Relaxed surfaces of YPd5Te (P4/mmm)

Miller indices refer to the conventional cell with roughly a = 4.2 Å, c = 7.5 Å. A slab's termination, or an adsorbate's site, needn't be the most stable one. Unless it was free, the lattice is the bulk crystal's, which may come from another functional.

A (001) slab (20 Pd, 4 Te and 4 Y atoms), relaxed in RPBE:
28
Lattice="6.004 0 0 0 6.004 0 0 0 30.288" pbc="T T F"
Te 3.002 0 7.973
Pd 1.421 1.581 9.374
Pd 4.583 1.581 9.374
Pd 1.421 4.423 9.374
Pd 4.583 4.423 9.374
Y 0 0 11.347
Y 3.002 3.002 11.347
Pd 3.002 0 11.406
Pd 0 3.002 11.446
Pd 1.539 1.463 13.473
Pd 4.465 1.463 13.473
Pd 1.539 4.541 13.473
Pd 4.465 4.541 13.473
Te 0 3.002 15.005
Te 3.002 0 15.283
Pd 1.463 1.539 16.815
Pd 4.541 1.539 16.815
Pd 1.463 4.465 16.815
Pd 4.541 4.465 16.815
Pd 3.002 0 18.842
Y 0 0 18.941
Pd 0 3.002 18.882
Y 3.002 3.002 18.941
Pd 1.581 1.421 20.914
Pd 4.423 1.421 20.914
Pd 1.581 4.583 20.914
Pd 4.423 4.583 20.914
Te 0 3.002 22.315

A (001) slab with CO added as an adsorbate (1 C, 1 O, 20 Pd, 4 Te and 4 Y atoms), relaxed in RPBE with the first 15 atoms held:
30
Lattice="6.004 0 0 0 6.004 0 0 0 30.288" pbc="T T F"
Te 3.002 0 6.723
Pd 1.421 1.581 8.124
Pd 4.583 1.581 8.124
Pd 1.421 4.423 8.124
Pd 4.583 4.423 8.124
Y 0 0 10.097
Y 3.002 3.002 10.097
Pd 3.002 0 10.156
Pd 0 3.002 10.196
Pd 1.539 1.463 12.223
Pd 4.465 1.463 12.223
Pd 1.539 4.541 12.223
Pd 4.465 4.541 12.223
Te 0 3.002 13.755
Te 3.002 0 14.033
Pd 1.472 1.537 15.593
Pd 4.556 1.533 15.582
Pd 1.474 4.462 15.593
Pd 4.556 4.47 15.581
Pd 3.004 6.001 17.598
Pd 0.077 2.999 17.666
Y 3.054 3 17.66
Y 0.01 6.001 17.676
Pd 4.456 1.46 19.621
Pd 4.458 4.54 19.622
Pd 1.53 1.429 19.778
Pd 1.531 4.567 19.778
C 2.127 6.001 21.122
Te 5.905 2.999 21.235
O 2.479 6 22.242

A (001) slab with CO added as an adsorbate (1 C, 1 O, 20 Pd, 4 Te and 4 Y atoms), relaxed in RPBE with the first 15 atoms held:
30
Lattice="6.004 0 0 0 6.004 0 0 0 30.288" pbc="T T F"
Te 3.002 0 6.723
Pd 1.421 1.581 8.124
Pd 4.583 1.581 8.124
Pd 1.421 4.423 8.124
Pd 4.583 4.423 8.124
Y 0 0 10.097
Y 3.002 3.002 10.097
Pd 3.002 0 10.156
Pd 0 3.002 10.196
Pd 1.539 1.463 12.223
Pd 4.465 1.463 12.223
Pd 1.539 4.541 12.223
Pd 4.465 4.541 12.223
Te 0 3.002 13.755
Te 3.002 0 14.033
Pd 1.461 1.541 15.602
Pd 4.542 1.542 15.603
Pd 1.46 4.464 15.602
Pd 4.542 4.463 15.602
Pd 3.002 0.001 17.569
Y 6.003 0 17.67
Y 3 3.003 17.67
Pd 6.002 3.002 17.691
Pd 1.576 1.424 19.712
Pd 4.424 1.426 19.715
Pd 1.577 4.579 19.711
Pd 4.426 4.582 19.714
C 3.006 0.007 20.736
Te 0.001 3.002 21.203
O 2.997 0.002 21.929
